Relaxed structures: R-3m MoB2(10-14) on I4/mmm MoSi2(110)

3 cells of MoB2(10-14) on 4 of MoSi2(110), with [20-2-1] along [001]; the film is strained by +0.4% and +0.2% in the plane and +0.0% along its normal. The learned potential PET-MAD placed the film on the substrate, for up to three pairs of terminations. DFT then relaxed up to 6 Å on each side of the interface, with the rest of the substrate held and the rest of the film rigid, and the same atoms of each slab alone.

The interface (60 B, 54 Mo and 48 Si atoms), relaxed in r2SCAN+rVV10:
162
Lattice="-6.7666 3.9146 0 -4.5294 -7.8293 0 0 0 38.4" pbc="T T F"
Si -5.636 -7.18 7.514
Si -10.184 -4.551 7.517
Si -5.668 -4.551 7.517
Si -7.887 -3.265 7.514
Si -3.371 -3.265 7.514
Si -7.919 -0.636 7.517
Si -3.404 -0.636 7.517
Si -5.622 0.65 7.514
Mo -7.909 -5.867 7.599
Mo -10.16 -1.953 7.599
Mo -5.644 -1.953 7.599
Mo -7.895 1.962 7.599
Si -9.03 -5.224 9.743
Si -4.514 -5.224 9.743
Si -9.045 -2.604 9.743
Si -4.529 -2.604 9.743
Si -6.765 -1.309 9.743
Si -2.249 -1.309 9.743
Si -6.78 1.311 9.743
Si -2.265 1.311 9.743
Mo -4.528 -7.829 9.785
Mo -6.779 -3.914 9.785
Mo -9.03 0.001 9.785
Mo -4.514 0.001 9.785
Mo -3.397 -5.872 12.009
Si -5.663 -4.561 12.009
Si -7.898 -3.268 12.009
Si -3.382 -3.268 12.009
Mo -5.648 -1.957 12.009
Mo -1.132 -1.957 12.009
Si -7.914 -0.646 12.009
Si -3.398 -0.646 12.009
Si -5.633 0.646 12.009
Si -1.117 0.646 12.009
Mo -3.383 1.957 12.009
Si -5.649 3.268 12.009
Si -2.259 1.308 14.24
Si -4.496 2.602 14.234
Si -4.506 -5.22 14.27
Mo -6.771 -3.909 14.266
Si -9.051 -2.592 14.278
Si -4.524 -2.607 14.274
Si -6.756 -1.315 14.276
Si -2.25 -1.32 14.27
Mo -9.029 -0.001 14.287
Mo -4.515 -0.01 14.266
Mo -0.007 0.005 14.263
Si -6.794 1.31 14.278
Mo -7.908 -5.874 16.44
Si -10.236 -4.527 16.446
Si -5.643 -4.58 16.545
Si -7.898 -3.253 16.502
Mo -5.629 -1.967 16.546
Si -3.37 -0.652 16.545
Si -5.644 0.641 16.502
Si -5.629 -7.192 16.552
Si -3.365 -3.276 16.592
Mo -10.158 -1.957 16.554
Si -7.905 -0.65 16.568
Mo -7.895 1.954 16.553
Si -9.087 -5.191 18.418
Si -6.789 -6.52 18.675
Mo -6.876 -4.004 18.667
Si -6.666 -1.365 18.747
Mo -4.484 0.13 18.668
Si -9.102 -2.659 18.78
Mo -8.962 -0.037 18.835
Si -6.76 1.391 18.78
Mo -4.557 -7.81 18.934
Si -4.446 -2.652 18.878
Si -4.542 -5.166 19.088
Si -2.312 -1.313 19.087
B -5.364 -2.114 20.696
Mo -9.201 -5.118 20.823
B -6.895 -4.704 20.814
B -10.001 -2.902 20.839
B -3.883 0.505 20.814
B -6.991 2.297 20.839
Mo -7.762 -2.372 20.859
Mo -6.338 0.092 20.859
B -8.537 -0.279 21.05
B -7.33 -6.201 21.572
B -5.873 -3.547 21.594
B -4.375 -0.959 21.593
Mo -5.039 -5.79 21.724
B -10.963 -4.101 21.738
Mo -2.015 -0.564 21.723
Mo -3.556 -3.16 21.753
B -9.519 -1.493 21.84
B -7.974 1.178 21.84
B -9.824 -4.759 23.078
Mo -7.518 -4.367 23.108
B -8.332 -2.14 23.11
Mo -6.014 -1.738 23.13
B -6.821 0.471 23.109
Mo -4.485 0.876 23.108
B -6.691 -6.571 23.167
B -5.186 -3.949 23.169
B -3.685 -1.354 23.168
B -5.631 -5.436 23.968
B -4.133 -2.826 23.987
B -2.617 -0.226 23.968
Mo -4.797 -7.667 24.062
Mo -3.305 -5.06 24.056
B -9.233 -3.369 24.118
Mo -1.784 -2.43 24.056
B -7.727 -0.747 24.133
B -6.206 1.865 24.118
Mo -7.264 -6.239 25.442
B -8.076 -4.032 25.381
Mo -5.75 -3.635 25.443
B -6.563 -1.422 25.376
Mo -4.238 -1.021 25.443
B -5.055 1.19 25.381
B -4.914 -5.855 25.517
B -3.402 -3.247 25.521
B -1.895 -0.636 25.517
B -5.372 -7.331 26.319
B -3.862 -4.721 26.319
B -2.352 -2.112 26.319
B -8.981 -5.251 26.444
Mo -9.797 -3.035 26.377
B -7.471 -2.641 26.444
Mo -8.287 -0.426 26.377
B -5.962 -0.032 26.444
Mo -6.777 2.184 26.377
B -7.79 -5.931 27.704
B -6.28 -3.322 27.704
B -4.771 -0.712 27.704
Mo -5.471 -5.53 27.767
Mo -3.962 -2.921 27.767
Mo -2.452 -0.311 27.767
B -4.638 -7.757 27.861
B -3.128 -5.147 27.861
B -1.618 -2.537 27.861
Mo -9.525 -4.929 28.695
B -7.222 -4.519 28.75
B -10.339 -2.716 28.666
Mo -8.015 -2.319 28.695
B -5.713 -1.91 28.75
B -8.829 -0.107 28.666
Mo -6.505 0.291 28.695
B -4.203 0.7 28.75
B -7.319 2.503 28.666
Mo -5.217 -7.417 30.029
Mo -3.707 -4.807 30.029
Mo -2.197 -2.197 30.029
B -5.981 -5.234 30.168
B -4.471 -2.624 30.168
B -2.962 -0.015 30.168
B -9.765 -3.046 30.413
B -8.255 -0.436 30.413
B -6.745 2.174 30.413
B -7.117 -6.321 30.809
B -5.607 -3.711 30.809
B -4.097 -1.101 30.809
Mo -7.838 -4.16 30.882
Mo -6.329 -1.55 30.882
Mo -4.819 1.06 30.882
B -10.078 -4.606 30.971
B -8.568 -1.997 30.971
B -7.058 0.613 30.971

The strained slab of R-3m MoB2(10-14) alone (60 B and 30 Mo atoms), relaxed in r2SCAN+rVV10:
90
Lattice="-6.7666 3.9146 0 -4.5294 -7.8293 0 0 0 24" pbc="T T F"
B -6.963 -4.67 6.909
B -5.453 -2.061 6.909
B -3.944 0.549 6.909
Mo -9.221 -5.106 7.038
Mo -7.711 -2.496 7.038
Mo -6.201 0.114 7.038
B -9.942 -2.947 7.083
B -8.432 -0.337 7.084
B -6.923 2.272 7.084
B -7.263 -6.238 7.422
B -5.753 -3.629 7.422
B -4.244 -1.019 7.422
B -11.049 -4.049 7.765
B -9.539 -1.439 7.765
B -8.029 1.171 7.765
Mo -5.071 -5.765 7.891
Mo -3.561 -3.155 7.891
Mo -2.051 -0.545 7.891
B -6.714 -6.556 9.243
B -9.818 -4.761 9.159
Mo -7.509 -4.355 9.225
B -5.204 -3.946 9.243
B -8.308 -2.151 9.159
Mo -5.999 -1.745 9.225
B -3.694 -1.337 9.243
B -6.798 0.458 9.159
Mo -4.489 0.865 9.225
B -5.615 -5.45 10.042
B -4.106 -2.84 10.042
B -2.596 -0.23 10.042
Mo -4.788 -7.67 10.174
Mo -3.278 -5.06 10.174
B -9.227 -3.362 10.205
Mo -1.768 -2.451 10.174
B -7.717 -0.752 10.205
B -6.207 1.858 10.205
Mo -7.246 -6.248 11.533
B -8.064 -4.036 11.466
Mo -5.736 -3.638 11.533
B -6.554 -1.426 11.466
Mo -4.226 -1.029 11.533
B -5.044 1.183 11.466
B -4.922 -5.849 11.608
B -3.413 -3.24 11.608
B -1.903 -0.63 11.608
B -5.358 -7.338 12.403
B -3.848 -4.728 12.403
B -2.338 -2.118 12.403
B -8.967 -5.258 12.527
Mo -9.783 -3.042 12.46
B -7.458 -2.648 12.527
Mo -8.273 -0.432 12.46
B -5.948 -0.038 12.527
Mo -6.763 2.178 12.46
B -7.776 -5.938 13.787
B -6.267 -3.328 13.787
B -4.757 -0.719 13.787
B -4.624 -7.764 13.944
Mo -5.458 -5.537 13.851
B -3.114 -5.154 13.944
Mo -3.948 -2.927 13.851
B -1.605 -2.544 13.944
Mo -2.438 -0.318 13.851
B -10.325 -2.723 14.749
B -8.816 -0.113 14.749
B -7.306 2.497 14.749
Mo -9.511 -4.936 14.778
B -7.209 -4.526 14.833
Mo -8.001 -2.326 14.778
B -5.699 -1.916 14.833
Mo -6.491 0.284 14.778
B -4.189 0.694 14.833
Mo -5.203 -7.423 16.112
Mo -3.693 -4.814 16.112
Mo -2.184 -2.204 16.112
B -5.967 -5.241 16.252
B -4.457 -2.631 16.252
B -2.948 -0.021 16.252
B -9.751 -3.052 16.496
B -8.241 -0.443 16.496
B -6.732 2.167 16.496
B -7.103 -6.327 16.892
B -5.593 -3.717 16.892
B -4.083 -1.108 16.892
Mo -7.825 -4.167 16.965
Mo -6.315 -1.557 16.965
Mo -4.805 1.053 16.965
B -10.064 -4.613 17.054
B -8.554 -2.003 17.054
B -7.044 0.606 17.054
